Relaxed structures: amorphous Ge32Te52S16

A learned potential made each cell by melting and quenching, and DFT then relaxed it at 0 K.

A cell of the glass, with its volume free (32 Ge, 16 S and 52 Te atoms), relaxed in r2SCAN+rVV10:
100
Lattice="14.7377 0 0 0 14.7377 0 0 0 14.7377" pbc="T T T"
Te 4.24 14.708 0.205
Ge 9.561 5.213 0.308
Te 7.155 4.23 0.422
Te 4.988 12.011 0.471
Te 8.32 8.69 0.592
Te 0.646 14.18 0.63
Te 12.753 13.35 0.743
Ge 7.829 1.729 0.958
Te 12.875 2.792 1.351
S 1.743 10.51 1.841
Te 8.539 12.814 1.903
Ge 5.908 0.65 2.107
Ge 0.081 1.412 2.331
Te 11.665 10.067 2.477
S 9.344 1.924 2.642
Te 10.913 5.652 2.564
Ge 3.552 11.669 2.565
S 1.946 2.67 2.657
Te 0.032 7.232 2.722
Ge 13.577 13.067 3.494
Ge 10.379 8.034 3.601
Ge 1.572 9.108 3.583
Te 5.389 2.591 3.748
S 6.875 9.843 3.731
Ge 10.239 11.897 3.668
Te 6.544 13.565 3.837
Te 2.75 13.756 3.891
Te 6.82 6.052 3.962
S 3.619 8.251 4.026
S 14.068 0.586 4.22
Ge 4.683 10.198 4.238
Ge 7.937 2.381 4.338
S 11.517 13.446 4.573
Ge 1.474 3.481 4.699
S 2.751 5.33 4.763
Ge 8.054 8.139 4.78
Ge 13.972 6.533 5.117
Te 13.687 3.935 5.185
Ge 8.207 4.503 5.512
Te 0.505 10.492 5.532
Te 8.738 11.174 5.701
Te 11.823 7.822 5.855
Ge 2.476 12.133 5.909
Te 8.485 0.633 6.214
S 4.465 11.116 6.276
Te 2.689 2.087 6.549
Te 10.522 4.685 6.642
Ge 2.301 5.931 6.882
S 0.46 7.235 6.867
Te 6.308 4.109 7.355
Te 8.225 8.003 7.427
Ge 10.196 2.215 7.539
Te 12.48 1.008 7.745
Te 10.46 12.263 7.661
Te 1.752 13.763 7.806
Te 3.998 7.584 7.897
Ge 12.928 10.954 7.868
Te 1.518 3.839 8.321
Te 6.414 0.227 8.672
Ge 6.289 6.475 8.781
Te 6.672 10.569 8.92
Ge 7.311 2.607 9.374
S 1.314 10.031 9.358
Te 12.437 8.674 9.485
Ge 0.754 12.187 9.606
S 9.509 2.517 9.665
Ge 9.056 11.308 9.727
S 13.277 12.415 9.668
S 0.585 1.025 10.039
Ge 13.168 1.677 10.178
Te 4.208 4.284 10.337
Te 12.966 4.3 10.266
Te 4.738 11.688 10.73
S 9.214 13.36 10.661
Ge 14.686 9.198 10.949
Ge 10.344 9.502 10.913
Te 0.767 6.713 11.218
Te 8.855 7.387 11.28
Te 5.443 14.422 11.305
Te 6.609 3.588 11.675
Te 4.79 8.645 11.69
Ge 3.348 6.442 11.851
Te 1.76 12.675 12.03
Te 2.4 2.389 12.097
Ge 0.49 0.443 12.442
Te 12.553 0.432 12.387
Ge 7.748 13.424 12.363
Ge 12.709 4.81 12.859
Te 11.32 10.853 12.889
Te 14.328 10.963 12.963
S 7.519 11.329 13.092
Te 10.544 3.497 13.393
Te 12.382 7.368 13.431
Te 9.062 0.535 13.657
Ge 9.76 7.269 13.736
Te 3.121 9.064 13.846
Te 3.909 3.125 14.273
Te 14.633 4.205 14.542
Te 3.491 6.168 14.467
Ge 9.273 11.07 14.66

A cell of the glass, with its volume free (32 Ge, 16 S and 52 Te atoms), relaxed in r2SCAN+rVV10:
100
Lattice="14.6746 0 0 0 14.6746 0 0 0 14.6746" pbc="T T T"
Ge 13.572 5.915 0.112
Te 12.249 8.332 0.186
Ge 4.049 10.807 0.185
S 7.061 3.544 0.685
S 3.876 13.018 0.745
Te 0.439 10.809 0.814
Te 14.114 13.414 0.79
Te 10.211 11.522 1.053
Ge 10.291 6.967 1.211
S 2.675 5.007 1.312
Te 11.031 0.941 1.462
Te 11.106 4.562 1.853
Ge 1.417 3.295 1.976
Te 3.024 9.22 2.014
Ge 11.848 13.228 2.181
Ge 8.685 3.649 2.279
Te 2.793 1.224 2.647
Te 5.355 7.535 2.592
Ge 13.303 9.728 2.602
Ge 3.989 5.385 3.115
Te 0.159 7.642 3.295
Ge 0.74 14.306 3.264
Te 9.054 1.34 3.413
Te 9.172 7.822 3.451
Te 6.998 10.791 3.554
Te 5.309 3.236 3.849
Te 14.437 4.059 3.858
Te 7.53 4.927 4.217
Te 13.627 1.353 4.298
Te 5.974 13.291 4.353
Te 10.452 10.073 4.583
Ge 14.305 11.217 4.574
Te 2.061 12.413 4.839
Te 12.201 13.07 4.797
S 2.95 5.999 5.001
Ge 1.2 7.954 5.787
Ge 6.62 9.693 5.937
Ge 1.677 4.325 6.091
Te 4.03 9.09 6.169
S 11.697 6.695 6.269
Te 11.14 3.089 6.429
Ge 11.793 8.88 6.518
Te 3.28 0.658 6.601
Te 7.662 7.346 6.59
Ge 5.745 12.641 6.89
Te 14.14 9.996 6.967
Ge 3.486 11.536 6.951
Te 9.343 1.092 7.088
S 0.503 6.111 7.094
S 7.434 11.203 7.369
Te 13.382 1.845 7.461
Te 6.666 3.283 7.755
Ge 12.733 5.566 8.045
Ge 5.154 1.26 8.32
S 6.471 14.098 8.441
Te 1.456 14.405 8.421
Te 4.42 4.791 8.529
Ge 5.212 7.382 8.519
Te 10.717 9.561 8.828
Ge 8.988 7.63 8.861
S 11.195 13.211 8.916
Te 2.498 11.976 9.322
Ge 10.454 0.643 9.441
Te 10.013 5.423 9.744
Te 13.463 7.558 9.872
Te 12.413 2.216 10.128
Te 13.229 12.819 10.121
S 4.087 1.557 10.249
Te 2.824 7.607 10.221
Te 5.855 10.365 10.34
S 8.557 0.722 10.691
Te 1.197 3.647 10.712
Te 7.165 7.904 10.71
Te 6.188 4.568 11.603
Ge 14.487 5.794 11.559
Ge 11.284 7.094 11.636
Ge 5.884 1.851 11.685
Te 8.936 11.661 11.695
Ge 4.107 9.165 11.887
S 5.247 13.239 11.925
Te 12.785 10.902 12.066
Ge 3.514 5.956 12.424
Te 1.442 14.18 12.362
S 12.552 5.201 12.635
Ge 9.292 1.007 12.788
Ge 1.657 2.103 12.817
S 2.82 10.658 12.932
Te 11.744 0.074 13.017
S 9.845 3.152 13.086
Ge 7.029 12.619 13.18
S 4.86 7.681 13.343
Ge 10.9 12.261 13.291
Te 0.954 7.209 13.414
Ge 3.804 14.057 13.446
Ge 7.974 4.367 13.506
Te 4.165 2.012 13.834
Te 8.712 6.845 13.795
Te 6.59 10.434 14.487
Te 7.656 0.028 14.59
Te 14.535 2.782 14.617

A cell of the glass, with its volume free (32 Ge, 16 S and 52 Te atoms), relaxed in r2SCAN+rVV10:
100
Lattice="14.7615 0 0 0 14.7615 0 0 0 14.7615" pbc="T T T"
Te 8.886 8.806 0.139
S 9.316 1.478 0.346
S 1.736 9.441 0.31
Te 0.614 2.069 0.456
Ge 11.218 7.213 0.569
Ge 12.288 14.281 0.554
Ge 12.79 1.983 0.716
Ge 4.004 3.239 0.75
S 2.921 5.184 0.708
Te 5.658 14.295 0.773
Te 14.621 13.139 0.871
Te 14.187 6.361 1.105
Te 9.695 4.989 1.249
Te 6.439 3.742 1.401
Ge 5.02 10.51 2.004
Te 10.484 13.13 2.011
Te 3.828 12.73 2.565
Te 3.428 1.56 2.686
Ge 8.605 8.898 2.716
Te 11.904 3.071 2.94
Te 4.007 8.278 2.984
Te 7.416 11.175 3.061
Ge 5.877 2.216 3.454
S 10.717 9.081 3.494
S 7.451 7.24 3.615
Te 7.634 0.366 3.916
S 12.973 6.443 4.246
Te 1.488 9.74 4.222
Te 2.207 5.356 4.412
Te 11.395 14.251 4.356
Te 14.141 2.503 4.474
Te 1.178 13.93 4.635
Te 14.266 11.738 4.728
Ge 5.91 8.531 4.828
Ge 14.466 5.009 5.175
Te 6.052 4.038 5.251
Ge 10.438 9.949 5.571
Ge 6.741 10.838 5.875
Te 9.522 5.909 6.125
Ge 10.742 12.403 6.075
S 2.507 1.964 6.251
Ge 11.994 6.761 6.251
Ge 7.948 0.709 6.496
Ge 3.116 6.59 6.497
S 5.302 7.103 6.528
S 8.53 9.438 6.544
Te 1.557 8.699 6.835
S 12.094 8.953 6.774
Te 10.392 1.899 6.911
Te 3.545 11.212 7.106
Te 4.702 13.792 7.216
Ge 1.948 14.625 7.202
Ge 6.222 2.503 7.332
Te 8.522 13.036 7.436
Te 12.93 12.418 7.532
Te 13.77 5.455 7.677
Ge 3.722 2.722 7.955
Ge 9.448 4.117 7.993
Te 14.233 1.611 8.479
Te 5.528 9.832 8.579
S 7.346 3.867 8.735
Te 3.045 5.166 8.683
Ge 11.652 1.576 9.422
Te 1.005 12.317 9.547
Te 11.697 13.573 9.829
Te 8.362 8.135 9.91
Ge 4.208 13.257 9.988
Ge 14.242 14.372 10.088
Te 2.889 1.698 10.205
Te 10.597 4.748 10.259
Te 13.405 8.12 10.255
Te 6.398 11.707 10.45
Te 5.497 0.847 10.695
Te 8.866 0.887 11.164
Te 2.735 8.688 11.247
Te 9.77 10.081 11.231
Te 6.302 7.734 11.68
Te 14.252 11.204 11.682
Ge 8.953 3.431 11.827
Ge 0.541 7.445 11.944
Te 0.816 4.872 12.013
S 14.682 0.369 12.161
Te 6.455 4.084 12.172
Ge 11.693 8.538 12.192
S 11.336 6.551 13.087
Te 3.052 12.814 13.129
Ge 0.468 13.156 13.103
S 11.408 13.716 13.316
Ge 5.911 1.602 13.354
Ge 3.035 10.205 13.38
S 3.696 2.297 13.528
Ge 9.343 14.637 13.545
S 12.213 3.031 13.583
Te 7.494 6.356 13.805
Ge 10.044 3.334 14.046
Te 7.51 12.795 13.956
Ge 14.758 8.297 14.224
Te 12.695 9.933 14.217
Te 5.504 9.876 14.251
Ge 0.917 4.608 14.605

A cell of the glass, with its volume free (32 Ge, 16 S and 52 Te atoms), relaxed in r2SCAN+rVV10:
100
Lattice="14.8126 0 0 0 14.8126 0 0 0 14.8126" pbc="T T T"
Te 1.117 6.541 0.248
Te 5.108 7.562 0.176
Te 13.464 1.734 0.481
Ge 8.071 4.368 0.467
Ge 13.407 6.918 0.826
Te 9.08 6.929 1.008
Te 7.206 9.134 1.073
Ge 7.233 13.439 1.108
Te 10.188 10.755 1.215
Te 5.238 11.754 1.401
Te 12.211 4.61 1.553
Te 5.737 4.658 1.831
S 1.715 2.628 1.883
Te 6.504 0.957 2.003
Ge 0.497 11.508 1.955
S 1.983 13.173 2.185
Te 12.399 8.507 2.612
Ge 8.944 12.522 2.579
Te 2.411 6.535 2.666
S 13.331 12.249 2.692
Te 10.582 14.55 3.019
S 1.244 9.818 3.229
Ge 1.194 4.344 3.264
Ge 8.495 1.152 3.64
Ge 13.636 4.837 3.697
Te 9.327 3.597 3.839
Ge 5.309 12.04 4.049
Ge 6.898 4.558 4.135
Ge 1.893 13.364 4.437
Te 13.719 7.259 4.726
Te 7.795 11.506 4.712
S 6.907 6.688 4.843
Ge 13.559 11.352 4.808
S 0.337 0.106 4.862
Te 11.046 10.35 4.968
Te 4.235 14.243 5.022
Ge 1.854 10.88 5.142
S 1.952 3.511 5.221
S 13.069 3.341 5.277
Te 4.34 10.044 5.397
S 7.884 0.237 5.669
Te 5.454 3.057 5.67
Ge 13.68 13.617 6.038
Te 10.626 6.061 6.052
Ge 9.755 13.51 6.068
Ge 0.114 3.672 6.51
Ge 8.117 6.543 6.744
Ge 10.874 8.539 6.864
Te 11.815 0.521 7.011
Ge 7.289 1.947 7.148
S 0.31 5.837 7.143
Te 0.913 9.577 7.275
Te 8.415 8.939 7.733
S 0.321 13.375 7.83
Te 2.839 1.502 8.24
S 12.142 11.523 8.162
Te 9.346 2.916 8.308
Ge 14.373 11.426 8.528
S 5.983 0.853 8.578
Te 0.163 2.108 8.558
Te 7.064 5.122 8.684
Te 8.909 12.894 8.653
Te 4.866 6.993 8.807
Ge 11.433 13.544 8.977
Ge 10.59 5.858 9.146
Ge 13.958 6.105 9.064
Te 12.383 8.244 9.118
Te 3.666 4.035 9.255
S 12.509 4.474 9.455
Ge 3.024 13.538 9.835
Ge 7.542 0.28 10.234
Te 6.301 8.427 10.72
Te 0.943 6.814 10.825
Te 14.417 11.066 11.108
Te 2.389 11.047 11.164
S 1.712 0.034 11.255
Ge 1.954 4.387 11.278
Te 12.752 14.087 11.252
Te 5.351 13.708 11.424
Te 11.376 1.726 11.623
Ge 4.524 1.463 11.952
Te 11.038 11.316 12.041
Te 9.778 5.125 12.055
Te 9.072 9.367 12.122
Te 6.996 4.878 12.714
Te 4.443 8.969 12.692
Te 7.132 2.032 12.802
Te 0.079 3.053 12.815
Te 12.703 7.604 13.236
Te 3.654 4.772 13.329
Ge 1.736 13.9 13.289
Ge 10.118 7.364 13.405
Te 8.228 13.343 13.561
Ge 2.568 11.539 13.894
Te 10.84 1.594 14.284
Ge 10.822 12.81 14.318
Te 14.07 13.98 14.316
Te 3.511 0.736 14.472
Ge 2.098 2.983 14.489
S 0.445 10.769 14.667

A cell of the glass, with its volume free (32 Ge, 16 S and 52 Te atoms), relaxed in r2SCAN+rVV10:
100
Lattice="14.7748 0 0 0 14.7748 0 0 0 14.7748" pbc="T T T"
S 3.044 2.828 0.135
Ge 0.049 6.606 0.063
Te 11.044 8.445 0.169
Ge 5.824 14.658 0.328
Te 6.754 2.314 0.395
Ge 5.568 11.143 0.362
Te 13.299 4.829 1.129
Te 10.428 14.292 1.177
Te 1.764 14.541 1.382
Te 1.927 7.67 1.527
Te 13.508 11.845 1.555
Ge 11.657 6.621 2.087
Ge 4.23 14.54 2.258
Te 4.744 5.471 2.527
Te 9.474 5.289 2.619
S 8.192 11.353 2.568
Ge 5.703 3.084 2.699
Te 12.462 0.772 2.827
Ge 8.809 1.846 2.843
Te 2.92 10.799 2.847
Ge 0.957 12.508 2.766
Ge 9.13 13.278 3.184
S 4.322 1.574 3.602
Ge 0.703 6.664 3.622
Te 0.884 4.046 3.668
Te 5.843 8.968 3.76
S 7.653 14.769 3.832
Te 13.145 7.851 3.855
S 7.437 3.359 4.083
Te 4.45 12.719 4.088
Ge 7.947 10.215 4.479
Ge 8.678 6.509 4.781
Ge 6.139 6.57 4.79
S 10.623 12.767 4.837
Te 10.825 1.628 4.925
Te 9.986 8.746 5.018
Te 0.462 13.53 5.139
Te 1.939 7.889 5.608
Ge 2.185 3.991 5.914
Te 11.989 4.025 5.886
S 4.398 4.026 5.96
S 7.441 11.479 6.303
Te 14.374 11.172 6.37
Ge 9.705 5.18 6.613
Ge 9.306 12.625 6.617
Te 3.938 10.723 6.931
S 5.171 14.7 7.045
Te 1.526 1.817 7.143
Ge 1.292 5.924 7.158
Te 8.057 3.261 7.251
Te 5.65 7.156 7.382
Te 12.721 8.562 7.598
S 8.902 14.604 7.599
Te 13.115 0.088 7.778
S 10.604 11.43 8.036
Ge 5.17 4.542 8.147
Te 13.569 5.977 8.063
Ge 1.672 10.992 8.183
Ge 12.654 12.363 8.19
Ge 4.385 12.938 8.199
Ge 6.842 14.554 8.555
Te 10.05 6.536 8.847
Ge 1.404 3.079 9.404
Te 2.594 5.478 9.368
Te 2.081 13.281 9.393
S 6.175 12.66 9.545
S 1.489 9.299 9.564
Ge 8.712 3.129 9.777
S 13.977 3.239 9.935
Te 6.272 8.52 10.142
Ge 12.386 9.461 10.096
S 13.374 11.542 10.136
Ge 12.931 1.177 10.161
Te 6.66 1.602 10.375
Te 7.907 5.606 10.499
Ge 3.609 9.929 10.604
Te 9.83 13.516 10.77
Ge 10.791 2.21 10.932
Te 9.809 9.575 10.897
Te 2.646 1.769 11.245
Te 13.663 7.665 11.462
Te 13.982 14.382 12.018
Te 11.982 4.043 12.301
S 3.106 8.406 12.334
Ge 5.24 7.703 12.437
Te 5.378 5.098 12.528
Te 9.652 0.688 12.716
Te 10.506 11.555 12.65
Te 1.177 5.367 12.79
Te 9.533 6.896 12.803
Te 4.328 14.324 12.969
Te 3.711 11.613 13.208
Ge 1.464 2.771 13.361
Ge 13.472 8.486 13.895
Te 14.071 1.391 14.028
Te 9.867 4.395 14.007
Te 14.683 10.786 14.079
Te 7.708 13.002 14.441
Ge 3.57 5.116 14.617
Te 6.307 8.635 14.627

A cell of the glass, with its volume free (32 Ge, 16 S and 52 Te atoms), relaxed in r2SCAN+rVV10:
100
Lattice="14.704 0 0 0 14.704 0 0 0 14.704" pbc="T T T"
Ge 5.079 1.049 0.007
Ge 11.699 4.227 0.421
Ge 11.247 14.639 0.604
Ge 3.737 8.142 0.746
S 7.122 1.429 0.753
Te 9.911 8.356 0.945
Ge 12.235 9.571 1.026
S 11.824 11.816 1.002
Te 14.29 6.516 1.115
Ge 7.9 14.022 1.068
Ge 6.792 5.793 1.249
Te 6.251 8.333 1.445
Te 5.862 12.447 1.405
Te 4.603 4.406 1.731
Te 0.923 11.682 1.822
Te 3.293 0.998 1.914
S 13.263 0.208 2.223
Ge 13.322 12.602 2.495
Te 8.729 4.624 2.554
S 11.952 3.808 2.654
Te 2.281 7.841 2.903
Te 9.516 0.234 3.05
Te 1.076 3.087 3.014
S 13.244 9.1 2.985
Te 9.027 10.956 3.132
Ge 13.87 4.938 3.155
Te 2.141 12.931 3.969
Ge 9.779 6.297 4.194
Ge 11.931 7.647 4.183
Ge 12.13 0.406 4.268
Te 4.621 4.939 4.529
Te 4.148 9.155 4.488
S 7.999 7.586 4.599
Ge 9.348 12.949 4.933
S 13.503 6.206 4.987
Te 12.654 12.585 5.005
Te 6.485 12.677 5.002
Ge 2.706 3.288 5.083
Te 7.396 2.076 5.327
Ge 8.912 9.534 5.263
Ge 2.435 10.853 5.572
Te 13.589 2.252 5.668
Te 3.271 0.76 5.99
Ge 5.846 0.222 6.255
Te 10.529 4.889 6.328
Te 11.234 8.996 6.32
Te 0.383 9.673 6.549
Te 1.226 4.221 7.03
Ge 2.06 7.537 7.089
Te 7.503 10.744 7.127
S 3.464 11.941 7.298
Te 8.205 5.59 7.59
Te 10.471 0.027 7.717
Ge 7.421 3.164 7.674
Ge 12.453 1.731 8.007
S 3.98 8.343 8.231
Te 14.431 13.116 8.347
S 6.454 14.416 8.37
Te 12.963 6.952 8.589
Ge 2.158 2.333 8.76
Te 5.12 3.515 8.904
Ge 3.658 10.403 8.904
Ge 9.157 1.919 9.023
Te 8.851 8.812 9.328
Te 14.486 0.902 9.524
Te 11.185 3.493 9.524
Te 0.817 6.859 9.529
Te 12.796 9.814 9.622
Ge 5.606 1.154 9.9
S 5.519 11.219 9.904
S 8.929 12.559 10.326
Te 6.793 7.422 10.483
Ge 13.212 12.348 10.623
Te 1.394 4.001 10.808
Te 1.834 10.409 10.823
Te 3.488 14.666 10.854
Te 7.832 1.492 11.33
Ge 9.01 10.585 11.314
Te 11.389 14.183 11.324
Ge 5.733 9.61 11.438
Te 11.227 6.518 11.774
Ge 12.112 8.957 11.97
Ge 7.566 13.399 12.121
Ge 2.428 2.005 12.351
Ge 3.501 9.257 12.474
Te 0.329 13.035 12.484
S 10.733 10.553 12.723
S 7.314 10.44 12.81
Te 13.161 0.382 13.246
Te 4.666 3.104 13.206
Te 3.248 6.767 13.256
Te 7.89 5.351 13.611
Te 4.801 13.35 13.706
Te 13.993 9.257 13.77
S 9.113 13.449 13.969
Te 10.423 2.242 14.07
Te 14.114 4.329 14.151
Ge 10.321 6.188 14.235
Te 1.581 0.577 14.481
S 3.338 10.195 14.505
